Crystal record: HfTiZr2Se2O10 (Cm)

HfTiZr2Se2O10 was modelled from HfZrSeS5 (Pm; itself a constructed crystal) by replacing S by O, then replacing 50% of the Hf by Ti in an ordered pattern.

r2SCAN+D3(BJ): meta-GGA DFT (VASP), gave the structure
HSE06+D3(BJ): hybrid DFT (VASP), at the r2SCAN+D3(BJ) geometry
rev-vdW-DF2: plane-wave DFT (VASP), relaxed for itself

Computing times, on virtual CPUs of a shared Intel Xeon server
Method | k-points | One run
r2SCAN+D3(BJ) (VASP) | 7×7×4 | not given
r2SCAN+D3(BJ) (GPAW) | 7×7×4 | 17 min on 8 CPUs
rev-vdW-DF2 (VASP) | 7×7×4 | not given
rSCAN (VASP) | 7×7×4 | not given
HSE06+D3(BJ) (VASP) | 6×6×4 | not given
PBE0 (VASP) | 3×3×2 | not given
RPA@r2SCAN (VASP) | n/a | not given
One run is the wall time to compute the 16-atom cell from scratch, at fixed geometry with those k-points, plus any analysis of its bands, orbitals and charges, which differs between methods. HSE06+D3(BJ) (VASP) takes its exact exchange from every second k-point along each axis. Semilocal runs correct the energies, forces and stresses of PBE0 (VASP) for a coarse k-mesh, and a single run's time leaves them out. The RPA's time for a cell covers about twenty starts of its program, on the primitive cell and several k-meshes, which count as one run.

data_HfTiZr2Se2O10
_symmetry_space_group_name_H-M 'Cm'
_symmetry_Int_Tables_number 8
_cell_length_a 8.087
_cell_length_b 6.446
_cell_length_c 8.572
_cell_angle_alpha 90
_cell_angle_beta 112.6
_cell_angle_gamma 90
loop_
_atom_site_label
_atom_site_fract_x
_atom_site_fract_y
_atom_site_fract_z
O1 0.7865 0 0.0801
O2 0.2882 0 0.0796
O3 0.0388 0 0.4109
O4 0.5384 0 0.4081
O5 0.0298 0.2326 0.8363
O6 0.3485 0.2681 0.8383
O7 0.0699 0.2451 0.1541
Se1 0.7851 0 0.4794
Se2 0.2855 0 0.4817
Zr1 0.3649 0.2501 0.2668
Ti1 0.0005 0 0.9848
Hf1 0.4966 0 0.9767

Method | Band gap (eV) | Formation energy (eV/atom) | Volume per atom (Å³)
r2SCAN+D3(BJ) | 0.47 | −2.476 | 12.89
HSE06+D3(BJ) | 1.33 | n/a | n/a
rev-vdW-DF2 | 0.19 | −2.412 | 13.08

In r2SCAN+D3(BJ) the gap is nearly direct in this ordered cell; the valence edge is mainly Se p and Zr d; the conduction edge is mainly Ti d. PBE0 typically makes a semiconductor's gap 0.5 eV too wide. The hybrid PBE0 in the program VASP disagrees on the band gap, giving 2.04 eV.

Its r2SCAN+D3(BJ) energy of mixing from HfZrSeO5 and TiZrSeO5 in the Pm structure is −3 meV/atom. The RPA's numerical error is about 5 meV per atom in a crystal with a clear gap and 15 in one without, or at times three times that, so it doesn't resolve smaller differences. Between two structures, the frozen 4f shell of Hf can add up to 5 meV per atom for each 1% by which their volumes differ. In RPA@r2SCAN (VASP), at the r2SCAN+D3(BJ) geometry, this crystal's formation energy from the elements is −2.368 eV/atom, and its energy of mixing from HfZrSeO5 and TiZrSeO5 in the Pm structure is 1.6 meV/atom.